Relaxed surfaces of Co4B4La6NaLiZn2 (P4mm)

Miller indices refer to the conventional cell with roughly a = 3.6 Å, c = 28.4 Å. A slab's termination, or an adsorbate's site, needn't be the most stable one. Unless it was free, the lattice is the bulk crystal's, which may come from another functional.

A (001) slab (4 B, 4 Co, 6 La, 1 Li, 1 Na and 2 Zn atoms, net moment 0.1 μB), relaxed in r2SCAN+rVV10 with the first 11 atoms held:
18
Lattice="3.5897 0 0 0 3.5897 0 0 0 40.9967" pbc="T T F"
La 1.795 1.795 12.828
B 0 0 14.339
Co 1.795 0 15.232
Co 0 1.795 15.232
B 1.795 1.795 16.093
La 0 0 17.687
Zn 1.795 1.795 19.808
La 0 0 21.701
La 1.795 1.795 24.318
Zn 0 0 26.211
La 1.795 1.795 28.333
Na 1.795 1.795 7.759
Li 0 0 10.069
B 0 0 29.927
Co 1.795 0 30.791
Co 0 1.795 30.791
B 1.795 1.795 31.702
La 0 0 33.157

A (110) slab (20 B, 20 Co, 30 La, 5 Li, 5 Na and 10 Zn atoms, net moment 4.2 μB), relaxed in r2SCAN+rVV10 with the first 22 atoms held:
90
Lattice="5.0766 0 0 0 28.5318 0 0 0 28.3314" pbc="T T F"
Co 1.269 0.001 12.897
Co 3.807 0.001 12.897
Co 1.269 12.977 12.897
Co 3.807 12.977 12.897
B 0 0.9 14.166
La 2.538 2.389 14.166
Na 0 5.565 14.166
Li 2.538 7.847 14.166
La 0 10.573 14.166
B 2.538 12.084 14.166
B 0 13.837 14.166
La 2.538 15.432 14.166
Zn 0 17.553 14.166
La 2.538 19.446 14.166
La 0 22.063 14.166
Zn 2.538 23.955 14.166
La 0 26.078 14.166
B 2.538 27.669 14.166
Co 1.269 0.001 15.435
Co 3.807 0.001 15.435
Co 1.269 12.977 15.435
Co 3.807 12.977 15.435
Co 1.264 13.058 7.868
Co 3.812 13.058 7.868
La 0 10.928 8.61
La 2.538 15.241 8.558
Na 0 5.397 8.819
La 0 22.273 8.828
La 2.538 1.944 8.913
La 2.538 19.222 8.927
La 0 26.259 8.953
B 2.538 12.275 9.115
B 0 13.855 9.127
Li 2.538 7.909 9.211
Zn 0 17.494 9.222
Zn 2.538 24.116 9.16
B 0 0.901 9.365
B 2.538 27.367 9.463
Co 1.265 13.041 10.402
Co 3.812 13.041 10.402
Co 1.273 28.441 10.404
Co 3.803 28.441 10.404
Li 0 7.914 11.326
Zn 0 23.896 11.397
Na 2.538 5.503 11.479
Zn 2.538 17.591 11.457
La 0 19.653 11.497
La 2.538 21.935 11.453
B 2.538 0.938 11.629
La 0 2.432 11.643
La 2.538 10.611 11.62
B 0 12.104 11.618
La 0 15.519 11.627
B 2.538 13.867 11.655
B 0 27.565 11.682
La 2.538 25.927 11.763
La 0 15.574 16.584
B 2.538 0.875 16.714
La 0 2.343 16.745
La 2.538 10.524 16.652
B 0 12.039 16.695
B 2.538 13.936 16.656
La 2.538 25.985 16.693
B 0 27.639 16.675
La 2.538 21.846 16.831
Na 2.538 5.477 16.888
Zn 2.538 17.605 16.933
La 0 19.571 16.872
Zn 0 23.914 16.875
Li 0 7.878 16.977
Co 1.266 13.045 17.928
Co 3.81 13.045 17.928
Co 1.276 28.461 17.932
Co 3.801 28.461 17.932
B 2.538 12.041 18.949
B 0 14.109 18.877
Zn 2.538 24.005 19.1
B 0 0.68 19.225
Li 2.538 7.995 19.15
Zn 0 17.399 19.174
B 2.538 27.625 19.199
La 0 10.954 19.374
La 2.538 15.236 19.378
La 0 22.267 19.397
Na 0 5.502 19.509
La 2.538 19.231 19.5
La 0 26.234 19.743
La 2.538 1.99 19.781
Co 1.273 28.413 20.468
Co 3.804 28.413 20.468

A (104) slab (16 B, 16 Co, 24 La, 4 Li, 4 Na and 8 Zn atoms, net moment 2.7 μB), relaxed in r2SCAN+rVV10 with the first 28 atoms held:
72
Lattice="3.5897 0 0 0 31.9411 0 0 0 28.5688" pbc="T T F"
La 1.795 7.024 11.95
Co 1.795 27.101 12.008
Li 0 3.782 12.328
La 0 12.171 12.531
La 1.795 24.101 12.508
Na 1.795 0.936 12.906
Co 0 9.171 13.031
La 0 29.234 13.081
Zn 0 21.398 13.157
B 1.795 9.94 13.418
Co 0 26.294 13.611
La 1.795 18.901 13.909
B 1.795 27.097 14.015
B 0 7.567 14.233
La 0 15.756 14.336
Co 1.795 8.364 14.634
B 0 24.716 14.826
Zn 1.795 13.259 15.088
La 1.795 5.41 15.157
Co 1.795 25.487 15.214
Li 0 2.168 15.535
La 0 10.557 15.738
La 1.795 22.488 15.714
Na 1.795 31.264 16.112
Co 0 7.557 16.238
La 0 27.621 16.288
Zn 0 19.785 16.363
B 1.795 8.326 16.624
B 0 11.248 7.953
Co 1.795 11.658 8.4
B 0 28.055 8.471
Zn 1.795 17.251 8.638
La 1.795 8.94 8.661
Co 1.795 28.532 8.902
La 0 13.79 9.082
Li 0 5.491 9.224
La 1.795 25.755 9.283
La 0 30.576 9.37
Na 1.795 2.489 9.678
Co 0 10.915 9.937
Zn 0 23.088 10.06
B 1.795 11.657 10.326
La 1.795 20.565 10.496
Co 0 27.919 10.467
B 1.795 28.695 10.842
B 0 9.224 11.012
La 0 17.207 11.076
Co 1.795 10 11.448
B 0 26.3 11.604
Zn 1.795 14.73 11.794
Co 0 24.683 16.799
La 1.795 17.195 16.962
B 1.795 25.47 17.23
B 0 5.946 17.388
La 0 14.059 17.734
Co 1.795 6.704 17.766
B 0 23.061 17.939
Co 1.795 23.788 18.321
Zn 1.795 11.465 18.387
Li 0 0.715 18.535
La 1.795 3.998 18.824
La 0 8.829 19.022
La 1.795 20.897 19.226
Co 0 6.062 19.322
Zn 0 18.217 19.251
Na 1.795 29.561 19.329
La 0 25.749 19.578
B 1.795 6.523 19.756
Co 0 23.07 19.862
B 1.795 23.448 20.313
La 0 12.695 20.536
La 1.795 16.076 20.505

A (104) slab (16 B, 16 Co, 24 La, 4 Li, 4 Na and 8 Zn atoms, net moment 3.7 μB), relaxed in r2SCAN+rVV10 with the first 29 atoms held:
72
Lattice="3.5897 0 0 0 31.9411 0 0 0 29.3211" pbc="T T F"
Co 1.795 27.101 12.008
Li 0 3.782 12.328
La 0 12.171 12.531
La 1.795 24.101 12.508
Na 1.795 0.936 12.906
Co 0 9.171 13.031
La 0 29.234 13.081
Zn 0 21.398 13.157
B 1.795 9.94 13.418
Co 0 26.294 13.611
La 1.795 18.901 13.909
B 1.795 27.097 14.015
B 0 7.567 14.233
La 0 15.756 14.336
Co 1.795 8.364 14.634
B 0 24.716 14.826
Zn 1.795 13.259 15.088
La 1.795 5.41 15.157
Co 1.795 25.487 15.214
Li 0 2.168 15.535
La 0 10.557 15.738
La 1.795 22.488 15.714
Na 1.795 31.264 16.112
Co 0 7.557 16.238
La 0 27.621 16.288
Zn 0 19.785 16.363
B 1.795 8.326 16.624
Co 0 24.68 16.817
La 1.795 17.287 17.115
B 0 11.094 7.95
Co 1.795 11.571 8.389
B 0 28.102 8.465
La 1.795 8.852 8.645
Co 1.795 28.56 8.905
La 0 13.636 9.082
Li 0 5.434 9.241
La 1.795 25.799 9.26
La 0 30.607 9.386
Na 1.795 2.465 9.67
Co 0 10.868 9.936
Zn 0 23.187 10.03
B 1.795 11.625 10.323
Co 0 27.928 10.468
La 1.795 20.678 10.619
B 1.795 28.698 10.845
B 0 9.198 11.017
La 0 17.334 11.037
Co 1.795 9.98 11.449
Zn 1.795 14.82 11.644
B 0 26.304 11.601
La 1.795 7.048 11.916
B 1.795 25.458 17.245
B 0 5.978 17.461
La 0 14.119 17.61
Co 1.795 6.761 17.801
B 0 23.036 17.927
Co 1.795 23.749 18.329
Zn 1.795 11.711 18.401
Li 0 0.909 18.492
La 0 9.032 18.867
La 1.795 4.225 19.059
La 1.795 20.781 19.18
Na 1.795 29.579 19.323
Co 0 6.227 19.41
Zn 0 17.802 19.591
La 0 25.675 19.588
B 1.795 6.886 19.816
Co 0 22.946 19.839
B 1.795 23.312 20.298
La 1.795 15.376 20.552
La 0 11.695 20.885
Zn 1.795 8.55 21.279

A (114) slab (20 B, 20 Co, 30 La, 5 Li, 5 Na and 10 Zn atoms, net moment 2.8 μB), relaxed in r2SCAN+rVV10 with the first 42 atoms held:
90
Lattice="5.0766 0 0 0 30.2845 0 0 0 29.8429" pbc="T T F"
La 0 16.618 12.092
Na 2.538 1.839 12.221
B 2.538 25.217 12.457
B 0 10.483 12.603
Li 0 3.989 12.986
La 2.538 19.084 12.969
B 0 26.877 13.048
La 2.538 11.986 13.137
Co 1.269 9.247 13.51
Co 3.807 9.247 13.51
La 2.538 28.281 13.548
Zn 0 20.867 13.604
Zn 0 13.984 13.848
La 2.538 6.557 13.9
Co 1.269 25.605 13.942
Co 3.807 25.605 13.942
La 2.538 22.867 14.315
B 0 7.981 14.406
La 2.538 15.767 14.483
Na 0 0.988 14.612
B 0 24.366 14.849
B 2.538 9.632 14.994
Li 2.538 3.138 15.377
La 0 18.233 15.36
B 2.538 26.026 15.439
La 0 11.135 15.529
Co 1.269 8.396 15.901
Co 3.807 8.396 15.901
La 0 27.43 15.939
Zn 2.538 20.016 15.995
Zn 2.538 13.133 16.24
La 0 5.706 16.291
Co 1.269 24.754 16.334
Co 3.807 24.754 16.334
La 0 22.016 16.707
B 2.538 7.13 16.798
La 0 14.916 16.874
Na 2.538 0.137 17.003
B 2.538 23.515 17.24
B 0 8.781 17.386
Li 0 2.287 17.768
La 2.538 17.382 17.752
La 2.538 13.597 8.042
B 0 12.407 8.113
Li 0 5.873 8.359
La 2.538 8.84 8.671
Co 1.204 11.16 8.865
Co 3.872 11.16 8.865
Zn 0 15.532 9.116
La 2.538 17.388 9.498
B 0 9.809 9.666
Na 0 2.828 9.826
B 2.538 11.451 10.268
Li 2.538 5.072 10.375
La 0 20.201 10.627
La 0 28.812 10.653
La 0 12.932 10.84
B 2.538 27.757 10.833
Co 1.274 10.135 11.146
Co 3.802 10.135 11.146
Zn 2.538 14.909 11.209
La 0 7.461 11.433
Zn 2.538 21.803 11.364
La 0 24.121 11.48
Co 1.334 26.525 11.631
Co 3.743 26.525 11.631
B 2.538 8.881 12.004
B 0 25.126 17.843
Co 1.204 7.47 18.213
Co 3.872 7.47 18.213
La 2.538 9.88 18.366
La 2.538 26.5 18.402
Zn 0 12.201 18.482
Zn 0 19.091 18.634
Co 1.264 23.867 18.7
Co 3.813 23.867 18.7
B 0 6.233 19.001
La 2.538 21.069 18.984
La 2.538 5.147 19.106
La 2.538 13.803 19.217
B 0 22.543 19.582
Na 0 29.336 19.625
B 2.538 24.208 20.183
La 0 16.606 20.344
Zn 2.538 18.47 20.719
Co 1.334 22.852 20.984
Co 3.742 22.852 20.984
La 0 25.136 21.141
B 2.538 21.592 21.714
La 0 20.396 21.774

A (111) slab (20 B, 20 Co, 30 La, 5 Li, 5 Na and 10 Zn atoms, net moment 2.9 μB), relaxed in r2SCAN+rVV10 with the first 34 atoms held:
90
Lattice="5.0766 0 0 2.5383 28.6445 0 0 0 28.0793" pbc="T T F"
Zn 2.538 23.636 11.776
La 5.077 25.751 11.964
Co 1.269 12.588 12.067
Co 3.807 12.588 12.067
B 2.538 27.336 12.105
B 2.538 0.446 12.261
La 5.077 1.93 12.393
Na 2.538 5.093 12.674
Li 5.077 7.366 12.877
La 2.538 10.081 13.118
B 5.077 11.587 13.252
B 2.538 13.333 13.407
Co 3.807 28.083 13.446
Co 6.346 28.083 13.446
La 5.077 14.921 13.549
Zn 2.538 17.034 13.737
La 5.077 18.919 13.904
La 2.538 21.526 14.136
Zn 5.077 23.411 14.304
La 2.538 25.526 14.492
Co 1.269 12.363 14.595
Co 3.807 12.363 14.595
B 5.077 27.111 14.633
B 5.077 0.221 14.789
La 2.538 1.705 14.921
Na 5.077 4.868 15.203
Li 2.538 7.141 15.405
La 5.077 9.856 15.646
B 2.538 11.362 15.78
B 5.077 13.108 15.936
Co 3.807 27.858 15.974
Co 6.346 27.858 15.974
La 2.538 14.696 16.077
Zn 5.077 16.809 16.265
Li 5.076 8.029 7.913
La 2.538 10.999 7.92
La 5.077 15.205 8.349
Co 3.806 28.515 8.404
Co 6.349 28.505 8.405
B 5.077 11.991 8.481
La 5.076 19.212 8.577
B 2.538 14.04 8.743
Zn 2.538 17.341 8.736
La 2.537 26.267 8.936
La 2.537 22.272 9.035
La 2.546 1.898 9.299
Zn 5.075 23.957 9.424
Co 1.272 12.891 9.594
Co 3.805 12.891 9.594
B 5.076 27.621 9.598
B 5.077 0.536 9.738
Na 5.073 5.292 10.052
Li 2.537 7.68 10.076
La 5.076 10.25 10.623
B 2.538 11.777 10.728
B 5.077 13.658 10.943
Zn 5.076 17.343 10.978
Co 3.811 28.295 10.95
Co 6.343 28.296 10.95
La 2.538 15.288 11.157
La 2.538 19.294 11.222
La 5.076 21.575 11.49
La 2.538 18.858 16.555
La 5.077 21.148 16.819
La 5.076 25.156 16.874
Co 1.271 12.15 17.091
Co 3.805 12.15 17.091
Zn 2.538 23.097 17.063
B 2.538 26.784 17.095
B 2.538 0.033 17.318
La 5.076 1.533 17.439
Li 5.077 6.942 17.784
Na 2.538 4.585 17.933
B 5.077 11.248 18.294
B 2.538 12.828 18.439
Co 3.811 27.544 18.445
Co 6.342 27.544 18.445
Zn 2.537 16.471 18.627
La 2.538 9.871 18.695
La 5.076 18.16 19.012
La 5.077 14.159 19.111
Zn 5.076 23.106 19.3
B 5.076 26.392 19.291
La 2.538 21.231 19.462
Co 1.271 11.921 19.615
Co 3.806 11.921 19.615
B 2.538 28.434 19.571
La 2.538 25.238 19.692
La 2.538 0.77 20.134
Na 5.077 4.152 20.429

A (113) slab (20 B, 20 Co, 30 La, 5 Li, 5 Na and 10 Zn atoms, net moment 1.2 μB), relaxed in r2SCAN+rVV10 with the first 36 atoms held:
90
Lattice="5.0766 0 0 2.5383 29.5305 0 0 0 29.0166" pbc="T T F"
La 2.538 29.221 12.225
B 2.538 9.712 12.273
La 2.538 20.007 12.393
B 5.077 11.406 12.725
Co 3.807 26.586 12.836
Co 6.346 26.586 12.836
Zn 5.077 21.836 12.882
Na 2.538 2.758 13.044
La 2.538 12.946 13.136
La 2.538 23.887 13.429
Li 5.077 4.963 13.633
Co 1.269 10.247 13.729
Co 3.807 10.247 13.729
Zn 5.077 14.995 13.683
B 5.077 25.425 13.839
La 2.538 16.824 14.171
La 2.538 7.597 14.335
B 2.538 27.127 14.294
B 5.077 9.057 14.725
La 5.077 28.566 14.678
La 5.077 19.353 14.846
B 2.538 10.751 15.177
Zn 2.538 21.182 15.334
Co 3.807 25.931 15.288
Co 6.346 25.931 15.288
Na 5.077 2.104 15.497
La 5.077 12.292 15.589
La 5.077 23.233 15.881
Li 2.538 4.309 16.085
Zn 2.538 14.341 16.135
Co 1.269 9.593 16.182
Co 3.807 9.593 16.182
B 2.538 24.77 16.292
La 5.077 16.17 16.624
B 5.077 26.472 16.746
La 5.077 6.942 16.788
La 2.538 14.129 7.961
B 5.077 12.937 8.117
Li 5.077 6.333 8.926
Zn 5.077 16.187 8.889
La 2.538 9.408 8.984
Co 1.206 11.756 8.956
Co 3.871 11.756 8.956
La 2.538 18.034 9.073
La 5.077 29.481 9.321
B 2.538 28.464 9.563
B 5.077 10.477 9.862
La 5.077 20.983 9.942
B 2.538 12.154 10.329
Na 5.077 3.185 10.375
La 5.077 24.899 10.507
Co 3.741 27.298 10.462
Co 6.413 27.298 10.462
Zn 2.538 22.608 10.58
La 5.077 13.72 10.784
Li 2.538 5.69 10.977
Zn 2.538 15.744 11.024
Co 1.275 10.917 11.309
Co 3.801 10.917 11.309
B 2.538 26.066 11.426
La 5.077 17.707 11.666
La 5.077 8.283 11.821
B 5.077 27.796 11.832
B 2.538 8.387 17.184
La 2.538 27.876 17.219
La 2.538 18.464 17.351
B 5.077 10.096 17.597
Co 3.814 25.259 17.711
Co 6.339 25.259 17.711
Zn 5.077 20.422 17.991
Na 2.538 1.398 18.117
La 2.538 22.447 18.222
Zn 5.077 13.568 18.439
La 2.538 11.266 18.514
Li 5.077 3.869 18.555
Co 1.203 8.862 18.557
Co 3.873 8.862 18.557
B 5.077 24.012 18.686
La 2.538 15.189 19.076
B 2.538 25.688 19.159
B 5.077 7.691 19.444
La 2.538 6.633 19.65
La 5.077 18.132 19.945
Zn 2.538 19.983 20.127
Co 3.743 24.406 20.061
Co 6.41 24.406 20.061
La 5.077 26.727 20.066
Na 5.077 0.6 20.506
B 2.538 23.218 20.894
La 5.077 22.03 21.048

A (103) slab (16 B, 16 Co, 24 La, 4 Li, 4 Na and 8 Zn atoms, net moment 2.1 μB), relaxed in r2SCAN+rVV10 with the first 34 atoms held:
72
Lattice="3.5897 0 0 0 30.4965 0 0 0 30.1618" pbc="T T F"
Zn 0 22.412 12.012
La 1.795 7.99 12.324
B 1.795 28.169 12.267
La 0 13.17 12.361
Li 0 4.806 13.04
La 1.795 20.007 13.023
Co 0 10.239 13.173
B 0 25.887 13.324
B 1.795 11.044 13.477
Co 1.795 26.694 13.628
La 0 16.925 13.778
Na 1.795 2.037 13.914
La 1.795 23.764 14.441
B 0 8.77 14.537
La 0 28.929 14.472
Zn 1.795 14.52 14.789
Co 1.795 9.606 14.852
Co 0 26.061 15.308
Zn 0 21.144 15.37
B 1.795 26.902 15.625
La 1.795 6.722 15.682
La 0 11.902 15.719
Li 0 3.538 16.399
La 1.795 18.74 16.381
Co 0 8.972 16.531
B 0 24.619 16.682
B 1.795 9.777 16.835
Co 1.795 25.427 16.987
La 0 15.658 17.136
Na 1.795 0.77 17.272
La 1.795 22.497 17.799
La 0 27.662 17.83
B 0 7.503 17.895
Zn 1.795 13.253 18.147
B 0 11.757 7.904
Zn 1.795 17.561 7.917
Co 1.795 12.208 8.302
La 0 14.41 8.766
La 1.795 9.532 8.862
La 1.795 21.138 9.729
Li 0 6.157 9.789
Co 0 11.642 9.909
B 0 27.213 10.018
B 1.795 12.415 10.217
La 0 18.05 10.318
Co 1.795 27.796 10.373
Na 1.795 3.206 10.541
La 0 29.843 10.54
La 1.795 25.038 11.026
B 0 10.071 11.16
Zn 1.795 15.665 11.342
Co 1.795 10.893 11.51
Co 0 27.36 12.003
Co 1.795 8.309 18.155
Co 0 24.773 18.65
Zn 0 19.999 18.815
B 1.795 25.599 19.002
La 0 10.619 19.134
Li 0 2.474 19.515
La 1.795 5.786 19.575
Co 0 7.883 19.785
La 1.795 17.611 19.84
B 0 23.247 19.94
B 1.795 8.428 20.144
Co 1.795 24.022 20.251
La 0 14.525 20.43
Na 1.795 29.908 20.651
La 0 26.109 21.307
La 1.795 21.244 21.386
Co 0 23.445 21.856
Zn 0 18.101 22.24
B 1.795 23.888 22.259

A (112) slab (20 B, 20 Co, 30 La, 5 Li, 5 Na and 10 Zn atoms, net moment 3.8 μB), relaxed in r2SCAN+rVV10 with the first 37 atoms held:
90
Lattice="5.0766 0 0 0 28.9799 0 0 0 29.185" pbc="T T F"
Zn 0 22.696 12.091
La 0 9.075 12.246
B 2.538 10.563 12.511
La 2.538 24.785 12.463
B 0 26.352 12.742
B 0 12.289 12.818
La 2.538 13.859 13.097
B 2.538 28.087 13.051
La 0 0.574 13.312
Zn 0 15.947 13.469
La 2.538 17.811 13.801
Na 2.538 3.7 13.868
Co 1.269 11.22 13.917
Co 3.807 11.22 13.917
Co 1.269 26.98 14.143
Co 3.807 26.98 14.143
Li 0 5.947 14.268
La 0 20.387 14.259
Zn 2.538 22.251 14.591
La 2.538 8.631 14.745
B 0 10.119 15.01
La 0 24.341 14.962
B 2.538 25.908 15.241
B 2.538 11.845 15.317
B 0 27.642 15.55
La 0 13.415 15.596
La 2.538 0.129 15.811
Zn 2.538 15.503 15.968
La 0 17.366 16.3
Na 0 3.255 16.367
Co 1.269 10.775 16.416
Co 3.807 10.775 16.416
Co 1.269 26.535 16.642
Co 3.807 26.535 16.642
Li 2.538 5.502 16.767
La 2.538 19.943 16.758
Zn 0 21.806 17.09
La 2.538 14.567 7.824
B 0 13.405 8.093
Zn 0 16.664 8.539
La 2.538 18.536 8.541
Co 1.205 12.299 9.033
Co 3.872 12.299 9.033
La 0 21.568 9.236
Co 1.269 27.842 9.175
Co 3.807 27.842 9.175
La 2.538 9.96 9.286
Li 0 6.948 9.454
La 0 25.565 9.505
Zn 2.538 23.222 9.767
B 0 11.112 10.055
La 2.538 0.81 10.252
B 2.538 26.842 10.274
B 2.538 12.812 10.366
B 0 28.403 10.55
La 0 14.407 10.685
Zn 2.538 16.451 10.722
La 0 18.397 11.185
Na 0 4.098 11.299
Li 2.538 6.502 11.544
Co 1.274 11.673 11.453
Co 3.802 11.673 11.453
La 2.538 20.697 11.638
Co 1.272 27.409 11.674
Co 3.804 27.409 11.674
La 0 8.137 17.224
La 2.538 23.801 17.316
B 2.538 9.648 17.504
B 0 25.376 17.67
B 0 11.385 17.788
B 2.538 27.242 18.048
Zn 0 14.949 18.328
La 0 28.734 18.293
La 2.538 12.631 18.585
Co 1.202 10.221 18.834
Co 3.875 10.221 18.834
La 2.538 16.65 18.791
Na 2.538 2.814 19.051
Co 1.272 26.026 19.082
Co 3.804 26.026 19.082
Li 0 5.282 19.279
La 0 19.68 19.357
Zn 2.538 21.517 19.507
B 0 9.114 19.8
B 2.538 24.814 19.839
La 2.538 8.1 20.111
La 0 23.61 20.096
B 0 26.828 20.272
La 2.538 27.766 20.908
Na 0 2.078 21.495

A (112) slab (20 B, 20 Co, 30 La, 5 Li, 5 Na and 10 Zn atoms, net moment 0.8 μB), relaxed in r2SCAN+rVV10 with the first 31 atoms held:
90
Lattice="5.0766 0 0 0 28.9799 0 0 0 28.0592" pbc="T T F"
Li 2.538 6.391 11.769
La 2.538 20.832 11.76
Zn 0 22.696 12.091
La 0 9.075 12.246
B 2.538 10.563 12.511
La 2.538 24.785 12.463
B 0 26.352 12.742
B 0 12.289 12.818
La 2.538 13.859 13.097
B 2.538 28.087 13.051
La 0 0.574 13.312
Zn 0 15.947 13.469
La 2.538 17.811 13.801
Na 2.538 3.7 13.868
Co 1.269 11.22 13.917
Co 3.807 11.22 13.917
Co 1.269 26.98 14.143
Co 3.807 26.98 14.143
Li 0 5.947 14.268
La 0 20.387 14.259
Zn 2.538 22.251 14.591
La 2.538 8.631 14.745
B 0 10.119 15.01
La 0 24.341 14.962
B 2.538 25.908 15.241
B 2.538 11.845 15.317
B 0 27.642 15.55
La 0 13.415 15.596
La 2.538 0.129 15.811
Zn 2.538 15.503 15.968
La 0 17.366 16.3
La 2.538 14.556 7.838
La 0 0.987 7.897
B 0 13.376 8.093
B 2.538 28.962 8.225
Na 2.538 4.373 8.586
Zn 0 16.714 8.595
La 2.538 18.559 8.622
Co 1.206 12.277 9.032
Co 3.871 12.277 9.032
La 0 21.589 9.235
Co 1.336 27.896 9.238
Co 3.741 27.896 9.238
La 2.538 9.914 9.321
Li 0 6.825 9.503
La 0 25.527 9.479
Zn 2.538 23.265 9.734
B 0 11.094 10.055
B 2.538 26.757 10.309
B 2.538 12.802 10.36
B 0 28.522 10.56
La 0 14.411 10.678
La 2.538 1.026 10.779
Zn 2.538 16.445 10.758
Na 0 4.036 11.209
La 0 18.472 11.23
Co 1.273 11.671 11.451
Co 3.804 11.671 11.451
Co 1.269 27.399 11.674
Co 3.807 27.399 11.674
Co 1.268 10.802 16.387
Co 3.808 10.802 16.387
Na 0 3.185 16.571
Co 1.265 26.527 16.609
Co 3.812 26.527 16.609
La 2.538 19.723 16.83
Li 2.538 5.531 17.1
La 0 8.169 17.225
Zn 0 21.742 17.304
La 2.538 23.775 17.37
B 2.538 9.679 17.493
B 0 25.384 17.695
B 0 11.426 17.76
B 2.538 27.091 18.005
Zn 0 14.933 18.329
La 2.538 12.656 18.584
Co 1.202 10.272 18.816
Co 3.875 10.272 18.816
La 2.538 16.608 18.825
La 0 28.233 18.774
Co 1.333 25.904 19.026
Co 3.743 25.904 19.026
Na 2.538 2.743 19.128
Li 0 5.371 19.32
La 0 19.623 19.44
Zn 2.538 21.474 19.465
B 0 9.178 19.793
B 2.538 24.798 19.96
La 2.538 8.162 20.109
La 0 23.618 20.213

A (102) slab (12 B, 12 Co, 18 La, 3 Li, 3 Na and 6 Zn atoms, net moment 1.9 μB), relaxed in r2SCAN+rVV10 with the first 20 atoms held:
54
Lattice="3.5897 0 0 0 29.4212 0 0 0 25.6773" pbc="T T F"
Zn 1.795 16.584 10.895
B 0 10.843 11.301
Na 1.795 4.082 11.451
Co 1.795 11.709 11.519
B 0 26.833 11.623
Co 1.795 27.67 11.834
La 1.795 20.958 11.996
La 0 14.089 12.118
La 0 0.565 12.417
La 1.795 8.939 12.673
La 1.795 24.852 12.975
La 0 17.982 13.098
Co 0 11.271 13.26
B 1.795 12.105 13.47
Co 0 27.232 13.574
Li 0 5.857 13.748
B 1.795 28.104 13.794
Zn 0 22.355 14.198
Zn 1.795 15.708 14.376
B 0 9.967 14.782
B 0 12.011 7.902
Na 1.795 5.132 7.961
Co 1.795 12.593 8.205
B 0 27.878 8.198
La 0 1.126 8.534
La 0 14.774 8.489
Co 1.795 28.47 8.506
La 1.795 21.89 8.618
La 1.795 9.946 9.065
La 1.795 25.793 9.411
La 0 18.774 9.512
Co 0 12.237 9.869
B 1.795 13.07 10.079
Co 0 28.174 10.161
Li 0 6.808 10.341
B 1.795 29.014 10.371
Zn 0 23.292 10.689
Na 1.795 3.029 14.986
Co 1.795 10.831 14.952
B 0 25.86 15.007
Co 1.795 26.673 15.236
La 0 13.293 15.521
La 1.795 20.039 15.588
La 0 28.864 16.047
Co 0 10.665 16.63
La 1.795 24.041 16.618
La 1.795 8.635 16.725
Li 0 5.334 16.812
La 0 16.418 16.819
B 1.795 11.404 16.882
Co 0 26.236 16.893
B 1.795 26.752 17.236
Zn 1.795 13.338 17.969
Zn 0 19.567 18.01
